Relaxed point defects in Na2Zr7N10 (C2/m)

Each is one defect in a periodic cell, named by the atoms that it adds and removes. Nearby atoms may have rearranged, and its site needn't be the most stable one. Unless it was free, the lattice is the bulk crystal's, which may come from another functional.

One interstitial He atom (HeN20Na4Zr14), relaxed in r2SCAN with the lattice free:
39
Lattice="8.4554 -1.6196 0.0237 7.3632 1.6192 9.7302 -7.3632 -8.0977 -9.7299" pbc="T T T"
Zr -3.909 -8.096 -8.621
N -0.208 -8.096 -6.889
Zr -1.525 -6.476 -6.847
Zr 3.7 -8.096 -5.868
N 2.184 -6.476 -5.252
Zr 0.608 -8.096 -4.875
N -0.967 -6.476 -4.501
Zr -2.483 -4.857 -3.884
N 4.457 -8.095 -3.558
N 4.458 -4.858 -3.556
Zr 2.741 -6.476 -2.907
N 1.424 -4.856 -2.863
Na -0.242 -6.467 -1.999
Na -0.241 -3.239 -1.992
N 6.375 -6.476 -1.839
N 6.366 -3.237 -1.845
Zr 5.124 -4.857 -1.132
N 3.588 -6.477 -0.993
N 3.587 -3.236 -0.993
He 0.107 -1.506 -0.047
N 4.99 -4.857 0.97
N 4.992 -1.619 0.969
Zr 3.453 -3.237 1.108
N 2.203 -4.857 1.817
N 2.213 -1.618 1.823
Na 8.819 -4.864 1.974
Na 8.821 -1.611 1.98
N 7.156 -3.238 2.841
Zr 5.839 -1.618 2.883
N 4.122 -3.239 3.535
N 4.121 0.003 3.532
Zr 11.063 -3.238 3.862
N 9.547 -1.618 4.478
Zr 7.971 -3.237 4.853
N 6.395 -1.618 5.229
Zr 4.88 0.002 5.846
Zr 10.103 -1.617 6.824
N 8.787 0.002 6.865
Zr 12.489 0.001 8.599
